Relaxed crystal structures

Y15Ag16RhSe32 (P1), relaxed in HSE06:
{"group": "P1", "cell": {"a": 10.898, "b": 15.267, "c": 10.892, "alpha": 106.66, "beta": 102.04, "gamma": 106.36}, "sites": [["Ag", "1a", 0.0866, 0.3756, 0.0853], ["Ag", "1a", 0.1602, 0.881, 0.9155], ["Ag", "1a", 0.2763, 0.6203, 0.0311], ["Ag", "1a", 0.9504, 0.1286, 0.4614], ["Ag", "1a", 0.5727, 0.3744, 0.571], ["Ag", "1a", 0.6573, 0.8722, 0.4093], ["Ag", "1a", 0.7913, 0.6208, 0.5244], ["Ag", "1a", 0.4534, 0.1245, 0.9603], ["Ag", "1a", 0.321, 0.379, 0.8332], ["Ag", "1a", 0.4045, 0.8771, 0.666], ["Ag", "1a", 0.5353, 0.6249, 0.7843], ["Ag", "1a", 0.1968, 0.1218, 0.2068], ["Ag", "1a", 0.8285, 0.3752, 0.3468], ["Ag", "1a", 0.9082, 0.8733, 0.1635], ["Ag", "1a", 0.0408, 0.6153, 0.2667], ["Ag", "1a", 0.7004, 0.1189, 0.7066], ["Rh", "1a", 0.8897, 0.3723, 0.766], ["Y", "1a", 0.3495, 0.8715, 0.2181], ["Y", "1a", 0.0919, 0.6252, 0.7297], ["Y", "1a", 0.1414, 0.134, 0.7624], ["Y", "1a", 0.3837, 0.3708, 0.2693], ["Y", "1a", 0.8491, 0.8726, 0.7169], ["Y", "1a", 0.5961, 0.6266, 0.2277], ["Y", "1a", 0.6516, 0.13, 0.2734], ["Y", "1a", 0.131, 0.372, 0.5227], ["Y", "1a", 0.6029, 0.8723, 0.9715], ["Y", "1a", 0.3459, 0.6289, 0.4822], ["Y", "1a", 0.405, 0.1316, 0.5202], ["Y", "1a", 0.6376, 0.3691, 0.0107], ["Y", "1a", 0.1007, 0.8716, 0.4683], ["Y", "1a", 0.8422, 0.6216, 0.9711], ["Y", "1a", 0.8938, 0.1339, 0.0113], ["Se", "1a", 0.118, 0.7278, 0.0039], ["Se", "1a", 0.9619, 0.2383, 0.8317], ["Se", "1a", 0.8597, 0.2791, 0.5167], ["Se", "1a", 0.5246, 0.7705, 0.1431], ["Se", "1a", 0.8272, 0.507, 0.7049], ["Se", "1a", 0.0645, 0.0318, 0.9341], ["Se", "1a", 0.1352, 0.4643, 0.7945], ["Se", "1a", 0.4309, 0.9749, 0.0514], ["Se", "1a", 0.6217, 0.7244, 0.5048], ["Se", "1a", 0.4655, 0.2229, 0.3326], ["Se", "1a", 0.361, 0.2748, 0.9923], ["Se", "1a", 0.0258, 0.7722, 0.6472], ["Se", "1a", 0.3245, 0.5272, 0.2071], ["Se", "1a", 0.5676, 0.0243, 0.4381], ["Se", "1a", 0.6589, 0.471, 0.288], ["Se", "1a", 0.9265, 0.9728, 0.5438], ["Se", "1a", 0.3689, 0.7257, 0.7589], ["Se", "1a", 0.2232, 0.2287, 0.5866], ["Se", "1a", 0.1079, 0.2731, 0.2469], ["Se", "1a", 0.7792, 0.7722, 0.8939], ["Se", "1a", 0.0722, 0.5264, 0.4526], ["Se", "1a", 0.3161, 0.03, 0.6894], ["Se", "1a", 0.4064, 0.4738, 0.5431], ["Se", "1a", 0.675, 0.9719, 0.7991], ["Se", "1a", 0.875, 0.719, 0.2509], ["Se", "1a", 0.7201, 0.2295, 0.0966], ["Se", "1a", 0.6403, 0.2827, 0.7405], ["Se", "1a", 0.2788, 0.774, 0.3971], ["Se", "1a", 0.5695, 0.524, 0.9519], ["Se", "1a", 0.8221, 0.0294, 0.1889], ["Se", "1a", 0.909, 0.4623, 0.0127], ["Se", "1a", 0.1796, 0.9745, 0.3013]]}
